Relaxed structures: P63/mmc Zr(0001) on Im-3m Ta(110)

5 cells of Zr(0001) on 6 of Ta(110), with [1-100] along [1-1-1]; the film is strained by +1.8% and −0.3% in the plane and −0.5% along its normal. The learned potential PET-MAD placed the film on the substrate, for up to three pairs of terminations. DFT then relaxed up to 6 Å on each side of the interface, with the rest of the substrate held and the rest of the film rigid, and the same atoms of each slab alone.

The interface (Ta30Zr25), relaxed in r2SCAN+rVV10:
55
Lattice="5.7054 0 0 -2.8527 8.0687 0 0 0 35.84" pbc="T T F"
Ta -0.95 2.687 7.015
Ta 1.902 2.687 7.015
Ta -1.901 5.377 7.015
Ta 0.951 5.377 7.015
Ta -2.852 8.066 7.015
Ta 0.001 8.066 7.015
Ta 0.951 1.344 9.22
Ta 3.804 1.344 9.22
Ta 0 4.034 9.22
Ta 2.853 4.034 9.22
Ta -0.951 6.723 9.22
Ta 1.902 6.723 9.22
Ta 0 0 11.585
Ta 2.853 0 11.585
Ta -0.951 2.69 11.585
Ta 1.902 2.69 11.585
Ta -1.902 5.379 11.585
Ta 0.951 5.379 11.585
Ta 3.798 1.345 13.903
Ta 0.943 1.362 13.91
Ta 0.015 4.039 13.913
Ta 2.872 4.016 13.91
Ta -0.948 6.717 13.887
Ta 1.907 6.73 13.902
Ta -0.114 8.039 16.135
Ta 5.619 0.013 16.217
Ta 1.888 2.694 16.201
Ta -1.749 5.354 16.218
Ta 1.128 5.446 16.155
Ta 4.752 2.674 16.288
Zr 0.531 1.744 18.719
Zr 3.263 3.535 18.71
Zr 3.339 6.67 18.75
Zr 3.398 0.252 18.769
Zr 0.354 4.905 18.753
Zr 4.344 1.834 21.246
Zr 1.493 6.66 21.229
Zr 1.504 0.2 21.3
Zr 1.497 3.423 21.283
Zr -1.362 5.05 21.306
Zr 3.342 0.194 23.821
Zr 0.489 1.808 23.821
Zr 3.342 3.421 23.821
Zr 0.489 5.035 23.821
Zr 3.342 6.649 23.821
Zr 1.481 0.194 26.417
Zr 4.333 1.807 26.417
Zr 1.481 3.421 26.417
Zr -1.372 5.035 26.417
Zr 1.481 6.649 26.417
Zr 3.346 0.194 28.835
Zr 0.493 1.807 28.835
Zr 3.346 3.421 28.835
Zr 0.493 5.035 28.835
Zr 3.346 6.649 28.835

The strained slab of P63/mmc Zr(0001) alone (Zr25), relaxed in r2SCAN+rVV10:
25
Lattice="5.7054 0 0 -2.8527 8.0687 0 0 0 23.04" pbc="T T F"
Zr 3.409 0.23 6.505
Zr 0.557 1.843 6.505
Zr 3.409 3.457 6.505
Zr 0.557 5.071 6.505
Zr -2.296 6.685 6.505
Zr 1.536 0.239 8.909
Zr 4.388 1.853 8.909
Zr 1.536 3.467 8.909
Zr -1.317 5.08 8.909
Zr 1.536 6.694 8.909
Zr 3.375 0.223 11.516
Zr 0.523 1.837 11.516
Zr 3.375 3.451 11.516
Zr 0.523 5.064 11.516
Zr -2.33 6.678 11.516
Zr 1.514 0.223 14.113
Zr 4.367 1.837 14.113
Zr 1.514 3.45 14.113
Zr -1.338 5.064 14.113
Zr 1.514 6.678 14.113
Zr 3.379 0.223 16.53
Zr 0.527 1.837 16.53
Zr 3.379 3.45 16.53
Zr 0.527 5.064 16.53
Zr -2.326 6.678 16.53
